Relaxed structures: amorphous SiO2/HfO2 with an oxide layer of 75% B and 25% Th

Each slab has the added oxide between SiO2 below and HfO2 above. Learned potentials melted, quenched and relaxed it. DFT then relaxed only its middle, for up to 12 steps.

A slab (B6Hf24O109Si24Th2), relaxed in r2SCAN:
165
Lattice="10.5 0 0 0 10.5 0 0 0 29" pbc="T T F"
O 7.549 8.555 5.195
O 10.416 8.448 5.332
O 9.002 6.321 5.377
O 5.518 10.246 5.54
O 6.22 2.295 5.727
Si 8.935 7.883 5.737
O 3.552 1.296 5.837
O 8.865 1.651 5.92
O 2.268 9.375 5.949
O 2.024 6.709 5.989
O 0.997 1.225 6.065
O 0.493 4.634 6.135
Si 5.123 1.172 6.217
O 8.237 4.099 6.186
Si 1.264 8.144 6.236
Si 6.49 9.203 6.274
Si 7.66 2.62 6.439
Si 9.44 5.14 6.405
Si 2.34 0.419 6.471
Si 10.136 1.412 6.89
Si 1.809 5.321 6.856
O 5.609 8.139 7.13
O 3.163 4.462 7.158
O 8.773 8.165 7.345
O 7.305 10.165 7.322
O 9.89 0.076 7.769
O 0.75 8.021 7.785
O 5.156 1.197 7.855
O 10.246 2.674 7.919
O 9.471 5.821 7.883
O 7.465 2.416 8.043
Si 8.641 9.618 8.047
O 2.434 0.303 8.081
O 1.423 5.681 8.409
Si 4.047 4.688 8.55
O 5.323 3.706 8.555
O 4.529 6.225 8.561
Si 0.167 6.698 8.581
Si 5.025 7.752 8.606
Si 6.013 2.256 8.752
O 3.753 8.69 9.022
Si 2.825 9.948 9.356
Si 10.233 2.676 9.589
O 8.38 9.392 9.63
O 6.196 7.894 9.697
O 1.144 3.296 9.997
O 9.018 3.659 10.005
O 3.367 4.53 9.978
O 1.481 9.383 10.018
O 10.45 7.22 10.103
O 3.456 0.548 10.336
O 6.047 1.814 10.295
O 10.229 1.237 10.413
Si 7.213 8.765 10.574
Si 2.25 3.946 10.944
Si 0.777 8.332 10.986
O 7.988 5.513 11.058
B 8.746 4.344 11.168
O 6.428 9.934 11.335
Si 6.031 0.963 11.687
Si 0.139 0.52 11.83
Si 3.157 1.222 11.776
O 2.973 2.813 11.829
O 7.827 7.803 11.751
O 1.611 5.051 11.892
O 1.885 7.635 11.938
O 10.301 9.36 11.861
B 7.833 6.411 12.072
O 1.716 0.625 12.27
O 9.226 3.932 12.346
O 4.598 0.952 12.489
O 7.142 1.622 12.629
Si 1.44 6.335 12.845
O 9.735 1.103 13.009
O 10.395 6.656 13.174
O 7.784 6.186 13.404
Si 8.26 1.202 13.743
Th 9.032 8.302 14.074
O 2.32 6.145 14.198
O 7.941 10.194 14.241
Th 9.179 4.442 14.468
O 8.361 2.366 14.836
O 0.821 4.406 14.846
O 0.252 9.611 15.064
B 1.841 5.256 15.166
B 0.752 0.122 15.638
O 9.454 6.58 15.624
O 1.294 1.101 16.213
B 8.251 6.594 16.273
O 2.35 5.26 16.425
O 7.682 7.827 16.395
B 3.767 8.208 16.413
O 2.504 8.078 16.474
O 5.007 8.325 16.481
O 7.708 5.364 16.565
Hf 6.646 8.556 18.008
O 7.946 10.203 18.048
O 2.779 2.979 18.087
O 8.046 2.968 18.112
O 0.266 3.126 18.054
O 5.539 3.056 18.108
Hf 1.61 4.681 18.149
O 0.201 10.018 18.111
O 5.474 10.289 18.135
O 0.581 6.602 18.182
O 2.717 10.163 18.179
Hf 6.829 4.658 18.274
O 5.913 6.544 18.255
Hf 1.523 8.477 18.288
Hf 1.585 1.356 18.365
Hf 6.863 1.36 18.555
O 8.367 8.071 19.277
O 3.18 5.082 19.396
O 8.393 5.031 19.5
O 3.138 8.08 19.456
Hf 4.167 3.099 19.59
Hf 9.479 3.084 19.588
Hf 9.35 10.01 19.563
Hf 4.155 10.117 19.62
Hf 4.519 6.591 19.697
Hf 9.701 6.58 19.677
O 3.067 1.364 19.92
O 8.317 1.302 19.97
O 0.329 1.358 20.017
O 5.624 8.438 20.036
O 5.576 1.386 20.132
O 0.385 4.785 20.088
O 5.635 4.765 20.111
O 0.35 8.379 20.109
O 9.7 3.102 21.743
O 9.701 6.595 21.742
O 9.704 10.094 21.742
O 4.448 3.099 21.753
O 4.449 6.596 21.752
O 4.453 10.096 21.751
O 1.728 3.09 21.945
O 6.975 3.095 21.948
O 1.728 6.59 21.947
O 6.977 6.593 21.948
O 1.731 10.091 21.942
O 6.978 10.093 21.944
Hf 0.618 1.34 22.227
Hf 5.865 1.343 22.236
Hf 0.615 4.841 22.23
Hf 5.863 4.844 22.238
Hf 0.618 8.34 22.227
Hf 5.866 8.344 22.236
Hf 3.199 3.09 23.337
Hf 8.453 3.094 23.33
Hf 3.2 6.59 23.337
Hf 8.454 6.592 23.331
Hf 3.2 10.09 23.334
Hf 8.454 10.092 23.328
O 4.496 1.343 23.708
O 9.748 1.346 23.697
O 4.494 4.844 23.711
O 9.746 4.846 23.704
O 4.496 8.342 23.708
O 9.748 8.342 23.699
O 2.054 1.338 23.758
O 7.309 1.343 23.758
O 2.053 4.838 23.76
O 7.306 4.843 23.761
O 2.054 8.342 23.758
O 7.308 8.345 23.759

A slab (B6Hf24O109Si24Th2), relaxed in r2SCAN:
165
Lattice="10.5 0 0 0 10.5 0 0 0 29" pbc="T T F"
O 6.747 2.186 5.344
O 5.884 4.93 5.258
O 7.482 9.965 5.411
O 4.007 6.961 5.543
O 6.456 7.503 5.556
O 4.28 2.982 5.707
O 2.395 1.121 5.826
O 2.08 8.963 5.751
Si 5.82 3.424 5.914
O 1.711 3.65 5.91
O 1.597 6.34 5.88
Si 5.43 6.338 5.986
Si 7.099 0.85 6.211
Si 2.645 7.499 6.232
Si 7.484 8.54 6.222
Si 2.865 2.581 6.347
O 9.919 5.189 6.33
O 8.898 7.745 6.269
Si 1.023 4.974 6.521
Si 1.762 10.338 6.581
O 0.201 0.15 6.911
O 5.765 0.5 7.111
O 8.332 1.097 7.231
Si 9.241 6.435 7.159
O 6.34 3.605 7.455
O 5.428 6.012 7.601
O 2.886 7.628 7.837
O 7.07 8.876 7.77
O 3.097 2.569 7.947
O 7.943 5.783 7.851
Si 9.657 0.679 8.041
O 2.472 10.2 8.025
O 1.308 4.886 8.124
Si 6.574 5.019 8.238
O 10.321 6.966 8.28
Si 6.027 9.979 8.361
O 10.076 2.051 8.835
Si 3.154 8.936 8.759
O 4.735 9.194 8.889
Si 0.503 5.801 9.256
Si 3.03 2.773 9.549
O 9.471 10.348 9.468
O 6.701 10.467 9.728
O 6.641 4.658 9.795
O 10.084 4.593 9.911
Si 10.475 3.019 10.018
O 3.76 4.106 10.118
O 3.772 1.46 10.164
O 1.564 2.842 10.241
O 2.527 8.769 10.202
O 1.178 6.554 10.505
Si 9.444 0.556 10.97
O 3.654 6.53 11.1
O 9.69 2.182 11.163
Si 2.359 7.491 11.181
O 5.877 2.482 11.261
Si 6.506 3.988 11.281
Si 6.725 10.009 11.287
Si 4.631 1.509 11.539
Si 3.867 4.99 11.514
O 8.047 0.305 11.764
O 5.288 0.037 11.876
O 6.867 8.51 11.885
O 0.108 10.429 11.909
O 7.889 3.868 12.061
O 5.395 4.884 12.055
O 2.844 4.453 12.646
O 2.25 8.159 12.627
O 3.665 1.681 12.81
B 6.343 8.099 13.122
O 5.03 8.163 13.36
Si 0.074 0.347 13.491
O 9.964 1.789 13.79
Hf 8.64 3.392 13.829
Th 3.526 9.6 13.884
O 1.611 0.531 13.973
Th 2.035 2.908 13.987
O 9.763 7.269 13.967
O 7.178 7.718 14.148
O 9.752 9.653 14.225
O 6.995 2.183 14.328
O 0.066 4.222 14.287
O 8.027 5.232 14.283
B 10.349 8.434 14.316
B 6.274 1.18 14.563
Si 8.352 6.736 14.59
O 5.571 0.166 14.751
O 1.121 8.454 14.836
B 1.863 7.389 15.238
O 3.549 2.336 15.628
O 1.394 6.216 15.708
O 3.142 7.694 15.682
O 8.76 3.385 16.057
Hf 10.402 4.676 16.209
O 8.741 6.702 16.222
O 3.229 0.019 16.325
B 3.358 1.378 16.516
O 1.298 3.324 16.555
Hf 2.577 6.921 17.518
O 6.02 2.198 17.616
Hf 7.742 3.213 17.752
O 6.615 5.105 17.825
O 6.871 8.409 17.82
O 1.384 8.594 17.814
O 3.144 1.669 17.917
O 1.188 5.417 17.898
Hf 7.854 6.719 17.991
O 3.76 5.374 18.148
Hf 2.493 3.671 18.226
O 9.19 4.688 18.277
Hf 2.85 10.015 18.313
O 3.946 8.209 18.452
O 8.498 1.613 18.643
B 8.267 0.404 19.17
O 9.187 9.921 19.174
O 9.383 7.1 19.262
Hf 5.71 8.773 19.319
Hf 5.307 1.803 19.369
Hf 5.389 5.012 19.421
O 4.489 10.451 19.413
Hf 0.194 8.731 19.48
O 4.11 3.39 19.598
Hf 0.092 5.382 19.55
O 6.978 0.101 19.769
O 1.357 3.695 19.815
O 1.59 10.236 19.847
O 6.698 3.462 19.874
O 6.439 6.854 19.854
O 1.428 6.961 19.933
O 0.281 1.718 21.553
O 5.532 1.716 21.555
O 0.277 5.206 21.563
O 5.528 5.205 21.557
O 0.279 8.704 21.552
O 5.53 8.706 21.55
O 2.805 1.708 21.744
O 2.801 8.702 21.741
O 8.052 8.71 21.748
O 8.055 1.712 21.751
O 2.801 5.205 21.757
O 8.053 5.209 21.76
Hf 1.685 3.456 22.043
Hf 6.937 3.459 22.045
Hf 1.685 6.953 22.042
Hf 6.937 6.958 22.039
Hf 1.689 10.456 22.03
Hf 6.94 10.46 22.038
Hf 4.271 1.705 23.134
Hf 9.524 1.709 23.138
Hf 4.272 5.203 23.14
Hf 9.521 5.208 23.146
Hf 4.27 8.703 23.129
Hf 9.521 8.709 23.135
O 0.313 3.455 23.517
O 5.561 3.457 23.514
O 0.311 6.96 23.514
O 5.561 6.957 23.506
O 0.313 10.46 23.497
O 5.561 10.456 23.502
O 3.122 3.451 23.569
O 8.373 3.458 23.573
O 3.123 6.958 23.566
O 8.371 6.963 23.568
O 3.122 10.453 23.555
O 8.374 10.459 23.566

A slab (B6Hf24O109Si24Th2), relaxed in r2SCAN:
165
Lattice="10.5 0 0 0 10.5 0 0 0 29" pbc="T T F"
O 0.84 8.941 5.281
O 9.098 7.178 5.524
O 3.725 9.862 5.544
O 5.346 7.885 5.6
O 6.382 10.398 5.735
O 1.665 0.791 5.848
O 8.989 4.465 5.786
O 8.192 1.866 5.941
O 2.261 3.598 6.013
O 4.191 5.452 5.977
O 6.791 5.821 6.001
Si 2.143 9.735 5.985
Si 9.937 8.491 6.06
O 8.937 9.77 6.15
Si 5.168 9.394 6.168
Si 8.383 5.905 6.27
Si 7.77 0.373 6.449
Si 5.375 6.476 6.399
Si 1.586 2.216 6.61
Si 9.028 3.075 6.638
O 0.037 2.566 6.816
Si 2.922 4.879 6.804
O 1.899 6.135 7.043
O 2.336 8.826 7.347
O 10.449 7.977 7.515
Si 1.474 7.513 7.823
O 5.347 9.317 7.797
O 8.534 5.994 7.895
O 7.542 0.557 8.044
O 2.355 1.893 7.997
O 5.153 6.781 7.996
O 8.458 3.424 8.136
O 3.437 4.273 8.235
Si 5.214 8.133 8.911
Si 8.52 4.809 9.006
Si 2.932 2.97 9.05
O 1.563 7.172 9.405
Si 7.972 1.008 9.544
O 6.749 8.105 9.553
O 9.391 1.844 9.738
O 9.863 5.074 9.841
O 1.516 2.957 9.996
O 7.265 4.873 9.984
O 6.601 1.672 10.118
O 4.157 2.601 10.072
O 4.228 8.451 10.113
O 8.254 10.154 10.364
Si 0.169 2.302 10.662
Si 7.42 8.841 10.821
Si 5.18 1.617 10.93
O 4.275 0.274 11.032
Si 1.495 7.177 11.005
Si 9.987 4.983 11.438
Si 6.886 5.249 11.521
O 0.713 8.506 11.549
Si 4.637 9.263 11.494
O 2.931 6.951 11.636
O 8.599 8.079 11.639
O 0.302 1.063 11.693
O 10.193 3.447 11.752
O 0.692 5.959 11.811
O 5.926 6.397 11.821
O 6.225 9.283 11.812
O 8.582 5.571 12.149
O 6.91 3.85 12.303
O 5.666 1.763 12.495
Si 9.888 8.551 12.486
O 3.872 8.719 12.82
B 3.182 7.526 12.872
O 8.442 1.751 13.015
Si 9.929 1.073 13.083
Si 6.966 2.504 13.176
O 9.635 9.958 13.296
B 8.616 5.536 13.604
O 10.05 7.617 13.801
O 2.607 6.992 13.97
O 9.726 5.048 14.105
O 0.531 1.551 14.178
O 7.472 5.85 14.253
Hf 0.927 6.094 14.585
O 6.738 2.855 14.73
B 6.757 6.713 15.035
B 1.41 1.018 15.104
O 2.73 1.417 15.18
O 7.146 7.98 15.347
O 1.238 4.435 15.608
Th 9.278 8.88 15.744
O 8.722 0.637 15.802
O 5.757 6.215 15.844
B 3.708 2.059 15.893
O 3.852 3.414 15.881
O 0.936 0.084 15.982
O 0.539 7.192 16.159
Th 5.922 3.888 16.51
O 4.711 1.424 16.697
B 8.727 1.593 16.707
O 7.49 1.941 17.408
O 9.805 2.165 17.416
Hf 1.261 3.991 17.442
O 8.575 7.197 17.471
Hf 6.498 7.437 17.53
O 5.098 9.073 17.576
O 7.58 9.425 17.617
O 2.4 5.662 17.749
Hf 6.045 0.301 17.822
O 2.046 2.078 17.79
O 10.302 9.081 17.777
O 2.244 8.994 17.914
Hf 1.04 0.228 18.045
O 6.887 5.415 17.979
O 10.325 5.094 18.246
Hf 0.952 7.257 18.161
O 4.643 3.737 18.68
O 4.814 7.078 18.928
Hf 8.598 5.747 19.098
Hf 3.467 2.122 19.249
Hf 3.751 8.93 19.165
Hf 8.844 8.991 19.224
O 4.726 0.446 19.293
Hf 8.662 1.972 19.258
Hf 3.667 5.489 19.28
O 9.986 0.404 19.394
O 7.374 0.461 19.648
O 10.053 7.348 19.611
O 2.263 0.362 19.711
O 2.271 3.832 19.723
O 7.974 3.808 19.695
O 2.379 7.278 19.748
O 7.402 7.488 19.687
O 8.697 2.111 21.345
O 8.7 5.597 21.345
O 8.695 9.099 21.344
O 3.449 2.1 21.354
O 3.451 5.606 21.352
O 3.447 9.102 21.353
O 0.923 2.104 21.539
O 6.171 2.104 21.54
O 0.926 5.605 21.544
O 6.174 5.603 21.538
O 0.921 9.104 21.539
O 6.169 9.104 21.541
Hf 2.04 0.354 21.835
Hf 7.287 0.354 21.828
Hf 2.043 3.854 21.836
Hf 7.294 3.853 21.831
Hf 2.042 7.355 21.837
Hf 7.289 7.354 21.827
Hf 4.708 2.102 22.935
Hf 9.955 2.103 22.929
Hf 4.711 5.602 22.933
Hf 9.955 5.601 22.931
Hf 4.705 9.102 22.936
Hf 9.954 9.102 22.928
O 3.414 0.352 23.307
O 8.664 0.355 23.293
O 3.419 3.855 23.305
O 8.666 3.855 23.306
O 3.417 7.355 23.309
O 8.665 7.351 23.297
O 0.604 0.353 23.357
O 5.857 0.353 23.36
O 0.608 3.851 23.359
O 5.861 3.853 23.358
O 0.605 7.355 23.361
O 5.859 7.352 23.357

A slab (B6Hf24O109Si24Th2), relaxed in r2SCAN:
165
Lattice="10.5 0 0 0 10.5 0 0 0 29" pbc="T T F"
O 9.739 0.756 5.186
O 1.187 9.284 5.316
O 9.006 8.667 5.514
O 8.738 3.546 5.613
O 8.251 6.157 5.597
Si 10.173 9.781 5.772
O 3.973 8.956 5.915
O 6.047 0.08 6.031
O 2.245 6.961 5.973
Si 9.345 2.083 6.097
O 5.645 2.652 6.122
O 3.972 4.904 6.122
O 6.487 8.022 6.184
Si 2.411 8.58 6.187
Si 8.047 7.609 6.311
Si 8.325 4.835 6.534
O 3.032 2.526 6.64
Si 5.438 9.182 6.59
Si 6.451 1.424 6.835
O 0.265 2.458 6.763
Si 4.377 3.445 6.754
Si 2.793 5.747 6.901
O 8.058 1.578 6.957
Si 1.647 2.975 7.395
O 1.712 4.614 7.373
O 6.914 4.845 7.381
O 10.213 9.863 7.393
O 9.506 5.06 7.647
O 2.159 9.079 7.723
O 8.411 7.379 7.92
O 3.34 6.514 8.213
O 5.422 9.258 8.233
O 4.755 3.789 8.314
O 0.404 7.352 8.316
Si 0.667 8.96 8.337
O 5.941 1.275 8.367
Si 9.608 6.411 8.545
O 1.731 2.239 8.824
Si 6.05 4.673 8.762
Si 5.981 10.402 9.226
O 5.404 5.953 9.575
O 7.082 3.941 9.807
Si 3.849 6.488 9.757
O 0.538 9.542 9.784
O 7.487 10.088 9.809
O 9.316 5.949 10.025
Si 1.554 2.516 10.402
O 3.605 7.964 10.438
O 5.014 0.089 10.498
O 0.642 3.861 10.462
O 2.993 5.529 10.787
O 8.135 1.81 11.046
Si 10.138 5.001 11.032
O 0.756 1.313 11.129
Si 8.041 0.19 11.234
O 2.943 2.622 11.211
Si 7.677 3.365 11.207
Si 0.531 10.226 11.213
O 9.475 10.077 11.725
O 8.985 4.173 11.803
O 0.543 6.098 11.774
Si 3.105 8.505 11.914
O 1.79 9.501 11.952
Si 5.278 10.465 12.096
Si 2.117 5.838 12.162
O 6.887 10.32 12.34
O 6.581 3.477 12.358
O 4.377 9.226 12.611
Si 3.628 2.448 12.689
O 4.767 1.304 12.778
O 2.706 7.204 12.793
O 4.383 3.825 13.091
B 5.714 4.03 13.28
O 1.964 4.703 13.263
O 2.534 2.079 13.832
O 6.147 4.677 14.404
Th 1.228 3.389 14.824
O 10.152 1.851 15.475
O 8.152 3.12 15.682
B 8.929 2.045 15.953
O 4.088 3.941 16.205
O 0.585 5.093 16.3
Th 6.414 4.151 16.444
O 6.662 9.928 16.597
O 8.351 1.158 16.948
B 6.951 0.739 17.02
O 5.935 1.696 16.993
O 9.015 6.048 17.148
O 5.621 7.804 17.088
O 2.303 2.635 17.153
B 3.479 3.318 17.204
B 10.273 5.519 17.228
B 6.564 8.753 17.256
O 7.412 8.523 18.392
O 4.102 3.342 18.473
O 0.249 5.589 18.629
O 10.394 2.957 18.701
O 7.126 3.142 18.725
O 6.822 5.843 18.745
O 0.002 0.449 18.802
O 3.453 5.829 18.807
O 0.02 8.108 18.806
O 3.337 8.347 18.761
O 7.008 0.55 18.89
O 3.52 0.744 18.878
Hf 1.609 1.717 18.899
Hf 8.734 7.019 18.931
Hf 5.063 7.086 18.901
Hf 5.332 1.787 19.09
Hf 8.791 1.791 19.116
Hf 1.775 7.117 19.222
O 1.886 3.238 20.237
Hf 0.035 4.296 20.254
Hf 3.613 4.42 20.278
Hf 7.013 4.445 20.281
O 5.351 8.518 20.264
Hf 7.073 9.617 20.313
Hf 10.485 9.575 20.295
Hf 3.492 9.738 20.259
O 8.711 8.454 20.541
O 5.307 3.219 20.585
O 8.773 3.234 20.6
O 8.819 5.756 20.573
O 1.736 0.511 20.702
O 8.779 0.507 20.736
O 5.227 5.788 20.732
O 1.75 8.496 20.669
O 5.271 0.49 20.752
O 1.732 5.749 20.762
O 3.521 4.618 22.402
O 7.009 4.615 22.405
O 10.496 4.617 22.399
O 0.011 9.868 22.397
O 3.531 9.87 22.395
O 7.021 9.867 22.4
O 0.012 1.896 22.59
O 3.516 1.897 22.588
O 7.015 1.897 22.597
O 0.013 7.143 22.597
O 3.519 7.145 22.598
O 7.015 7.146 22.603
Hf 1.765 0.786 22.875
Hf 5.267 0.782 22.879
Hf 8.763 0.782 22.881
Hf 1.764 6.037 22.882
Hf 5.267 6.032 22.891
Hf 8.761 6.031 22.888
Hf 0.008 3.369 23.982
Hf 3.513 3.368 23.983
Hf 7.011 3.369 23.99
Hf 0.017 8.621 23.983
Hf 3.522 8.623 23.983
Hf 7.019 8.622 23.99
O 1.755 4.667 24.349
O 1.772 9.921 24.346
O 1.762 2.228 24.4
O 5.258 2.222 24.406
O 8.764 2.223 24.408
O 5.261 4.665 24.368
O 8.754 4.666 24.366
O 1.768 7.481 24.406
O 5.266 7.477 24.414
O 8.77 7.475 24.412
O 5.272 9.919 24.358
O 8.768 9.918 24.36

A slab (B6Hf24O109Si24Th2), relaxed in r2SCAN:
165
Lattice="10.5 0 0 0 10.5 0 0 0 29" pbc="T T F"
O 0.157 7.94 5.338
O 8.508 2.124 5.37
O 2.84 7.321 5.42
O 8 7.351 5.381
O 0.565 1.267 5.525
O 2.162 9.77 5.535
O 5.884 2.443 5.61
O 5.411 6.386 5.585
O 3.276 1.653 5.741
O 7.429 4.682 5.739
O 9.048 9.944 5.736
Si 1.643 8.293 5.918
Si 9.534 1 6.003
Si 7.337 3.072 6.044
Si 9.2 8.319 5.987
Si 6.974 6.236 6.057
Si 1.981 0.748 6.15
Si 3.934 6.487 6.28
O 3.195 5.057 6.505
Si 4.66 1.943 6.56
O 4.979 0.571 7.375
O 1.437 8.235 7.515
O 9.583 1.3 7.607
O 4.41 3.12 7.649
O 9.196 7.953 7.59
O 7.467 2.858 7.652
O 7.012 6.582 7.658
O 4.149 7.168 7.721
O 1.915 0.639 7.796
Si 3.121 4.091 7.793
O 1.792 3.168 7.925
O 7.395 0.229 8.222
Si 8.22 1.629 8.41
Si 5.835 0.018 8.628
Si 8.152 7.243 8.618
Si 1.863 1.843 8.887
O 5.358 9.022 8.988
Si 1.416 8.29 9.099
O 3.14 4.931 9.158
Si 4.306 7.815 9.18
O 8.686 6.022 9.54
O 2.928 8.53 9.636
O 0.922 6.848 9.673
O 7.694 8.382 9.664
O 0.471 9.395 9.822
O 3.185 1.895 9.857
O 8.491 2.096 9.902
O 5.774 0.937 9.956
O 0.682 1.831 9.985
O 4.616 6.636 10.305
Si 3.637 5.342 10.635
Si 8.601 5.764 11.144
O 4.188 3.94 11.305
Si 0.97 6.571 11.276
Si 7.705 8.592 11.275
Si 3.571 2.409 11.36
Si 8.369 2.692 11.385
O 7.972 4.276 11.383
Si 0.177 9.364 11.437
Si 6.027 0.739 11.55
Si 0.706 1.766 11.612
O 2.36 5.781 11.573
O 10.146 5.723 11.684
O 9.088 9.315 11.69
O 6.518 9.655 11.699
O 7.767 7.022 11.816
O 0.902 8.024 12.019
O 0.755 0.222 12.087
O 4.581 1.341 12.073
O 7.178 1.806 12.073
O 9.833 2.497 12.098
O 2.1 2.489 12.166
O 4.998 6.148 13.669
O 8.473 4.763 14.048
O 6.19 0.257 14.227
B 9.713 4.784 14.175
O 8.524 0.465 14.297
O 0.47 4.74 14.276
O 4.354 3.256 14.444
B 7.285 1.041 14.522
B 4.325 6.679 14.684
Th 6.199 4.508 14.86
Th 2.429 3.732 14.954
O 4.253 7.991 15.15
O 3.268 0.246 15.211
O 7.207 2.211 15.203
O 10.029 9.46 15.196
O 1.283 1.644 15.265
B 9.245 0.064 15.369
O 3.711 5.794 15.622
Hf 5.004 9.933 15.556
B 2.172 0.741 15.823
O 6.797 6.279 15.946
O 0.144 7.297 15.904
B 9.883 8.378 16.014
O 9.127 0.656 16.625
O 5.72 0.62 17.01
O 1.684 3.379 17.099
O 6.071 3.571 17.064
O 8.957 8.491 17.121
O 1.933 0.53 17.159
O 5.533 8.631 17.21
Hf 3.851 7.261 17.275
Hf 7.306 1.945 17.351
O 9.116 3.067 17.355
O 2.134 8.395 17.392
Hf 0.293 1.833 17.47
O 9.168 5.979 17.587
Hf 7.326 6.909 17.716
O 2.405 5.917 17.915
Hf 0.57 6.904 17.861
O 5.239 6.114 18.151
O 7.468 0.389 18.809
O 0.205 0.309 18.87
Hf 2.026 4.22 18.904
Hf 5.676 4.327 18.89
Hf 9.1 4.429 18.887
Hf 9.049 9.655 18.869
Hf 2.215 9.768 18.861
Hf 5.562 9.857 18.86
O 3.867 0.332 19.048
O 7.381 5.495 19.184
O 0.404 2.895 19.286
O 7.295 2.966 19.271
O 3.862 3.441 19.291
O 0.37 5.416 19.261
O 0.258 8.264 19.312
O 3.872 8.293 19.271
O 7.355 8.34 19.293
O 2.1 4.179 20.985
O 5.597 4.186 20.983
O 9.098 4.18 20.981
O 2.1 9.428 20.985
O 5.598 9.435 20.981
O 9.095 9.431 20.982
O 2.097 1.65 21.177
O 5.597 1.658 21.175
O 9.098 1.653 21.177
O 2.097 6.9 21.179
O 5.598 6.908 21.182
O 9.098 6.903 21.172
Hf 0.349 2.767 21.467
Hf 3.847 2.771 21.466
Hf 7.348 2.772 21.464
Hf 0.348 8.017 21.464
Hf 3.846 8.02 21.469
Hf 7.348 8.022 21.465
Hf 2.097 0.181 22.569
Hf 5.597 0.185 22.565
Hf 9.096 0.182 22.567
Hf 2.097 5.431 22.57
Hf 5.597 5.434 22.57
Hf 9.097 5.433 22.564
O 0.347 4.137 22.938
O 3.849 4.139 22.941
O 7.348 4.139 22.938
O 0.346 9.387 22.935
O 3.849 9.389 22.942
O 7.348 9.39 22.94
O 0.347 1.329 22.996
O 3.847 1.33 22.993
O 7.346 1.332 22.99
O 0.345 6.58 22.993
O 3.845 6.58 22.997
O 7.35 6.582 22.992

A slab (B6Hf24O109Si24Th2), relaxed in r2SCAN:
165
Lattice="10.5 0 0 0 10.5 0 0 0 29" pbc="T T F"
O 2.934 7.616 5.15
O 2.021 5.082 5.303
O 2.283 10.496 5.518
O 10.009 3.853 5.669
O 4.697 5.555 5.708
Si 3.159 6.142 5.834
O 1.854 2.555 5.923
O 7.084 4.106 5.924
Si 2.674 8.983 6.032
Si 1.091 3.98 6.102
O 6.705 0.15 6.282
Si 2.622 1.268 6.502
O 4.266 1.364 6.489
Si 8.585 3.684 6.515
O 9.384 10.019 6.479
Si 6.032 5.204 6.598
O 4.204 9.258 6.609
Si 5.177 0.056 6.889
O 8.49 2.088 6.859
O 6.965 6.523 6.851
O 1.292 8.655 6.863
Si 8.154 0.487 7.01
O 9.471 7.399 7.082
Si 10.236 8.835 7.274
O 2.877 6.383 7.421
O 1.141 4.42 7.668
O 8.774 4.814 7.695
Si 8.352 6.4 7.714
O 2.164 1.002 8.061
O 5.543 4.683 8.072
Si 2.068 5.465 8.484
O 5.476 10.496 8.451
O 8.065 0.122 8.588
O 10.206 9.215 8.855
O 4.161 2.406 9.035
Si 4.634 3.954 9.203
O 8 6.889 9.185
O 3.237 4.736 9.345
Si 2.943 1.388 9.435
O 1.251 6.25 9.698
Si 9.117 10.06 9.666
Si 5.048 10.203 9.966
O 3.465 10.465 9.987
O 7.563 2.706 10.296
O 9.667 0.893 10.38
O 5.409 8.685 10.361
O 5.543 4.034 10.538
O 2.074 2.042 10.633
Si 8.329 7.369 10.673
O 8.502 8.996 10.723
B 6.694 3.503 11.008
O 5.727 0.682 11.085
Si 8.723 1.943 11.187
O 9.592 6.551 11.185
Si 0.692 6.345 11.253
O 7.058 7.036 11.604
O 9.691 3.077 11.742
Si 5.844 8.087 11.799
B 2.224 1.78 11.977
O 0.944 4.976 12.08
O 1.189 7.613 12.176
O 8 0.988 12.293
O 7.038 3.724 12.311
O 4.599 7.297 12.415
Si 6.495 0.403 12.491
O 3 0.828 12.54
Si 0.319 3.635 12.736
O 6.386 9.303 12.75
O 1.502 2.527 12.88
B 0.821 8.107 13.415
Si 6.836 4.499 13.691
O 5.912 1.151 13.808
O 5.385 5.176 13.797
O 1.083 9.425 13.786
Si 4.531 6.556 13.854
O 7.975 5.575 13.998
O 10.211 3.741 14.221
O 3.017 6.257 14.244
Hf 2.599 0.471 14.44
O 0.1 7.365 14.38
O 3.842 9.489 14.758
O 6.951 3.329 14.882
O 5.247 7.544 14.936
Si 6.791 1.632 15.099
O 8.175 0.828 15.175
O 3.447 2.096 15.21
B 4.953 8.867 15.249
O 0.791 1.177 15.488
Th 9.905 9.81 15.509
Hf 8.917 6.273 15.552
B 3.328 3.334 15.735
O 2.083 3.917 15.927
Hf 0.19 3.107 16.045
O 8.352 8.119 16.018
O 5.851 9.514 16.046
Th 1.933 6.392 16.112
O 4.381 4.081 16.198
O 10.476 5.306 16.389
O 6.026 1.791 16.536
O 1.102 8.617 16.666
Hf 6.212 3.947 16.935
O 7.686 5.445 16.89
O 8.982 3.093 17.206
O 3.525 7.63 17.24
O 3.444 0.098 17.366
Hf 7.115 9.152 17.474
O 8.96 10.078 17.602
Hf 2.363 9.184 18.145
O 0.853 2.72 18.216
O 5.614 5.402 18.179
Hf 4.749 1.27 18.266
O 6.245 7.717 18.528
O 1.09 0.389 18.588
B 1.616 1.663 18.716
O 5.764 3.021 18.681
O 9.359 6.771 18.668
O 6.124 10.4 18.729
O 2.258 5.968 18.752
Hf 4.301 6.702 18.853
Hf 7.525 6.204 18.954
Hf 9.521 3.208 19.072
O 2.805 1.843 19.349
O 0.764 8.485 19.401
Hf 9.847 9.9 19.401
Hf 0.614 6.522 19.733
O 3.502 8.389 19.775
O 9.374 1.406 19.852
O 7.785 4.287 19.851
O 8.105 9.101 20.021
O 10.253 4.771 20.158
O 4.937 1.327 20.298
O 4.792 5.497 20.634
Hf 5.944 3.357 20.688
Hf 6.102 10.133 20.832
O 7.582 6.642 21.074
O 7.066 1.929 21.336
O 5.551 8.216 21.403
O 2.024 10.025 21.401
O 1.659 3.38 21.527
O 1.878 6.64 21.541
O 10.035 10 21.525
Hf 3.235 1.388 21.663
Hf 8.841 1.246 21.816
O 4.283 3.207 21.816
Hf 3.178 5.001 21.841
Hf 8.874 5.068 21.781
O 9.92 6.858 21.779
Hf 3.466 8.425 21.85
O 9.53 3.164 22.02
O 4.462 10.349 22.088
Hf 8.537 8.368 22.186
O 7.534 10.161 22.184
O 6.965 4.581 22.561
Hf 6.091 6.445 22.64
O 4.096 6.591 22.901
Hf 0.842 10.098 23.114
Hf 0.666 3.213 23.221
Hf 0.781 6.751 23.24
O 2.054 1.43 23.326
O 10.05 1.248 23.508
O 2.047 4.856 23.549
O 2.135 8.476 23.48
O 10.071 5.039 23.561
O 7.367 7.571 23.591
O 10.108 8.508 23.665
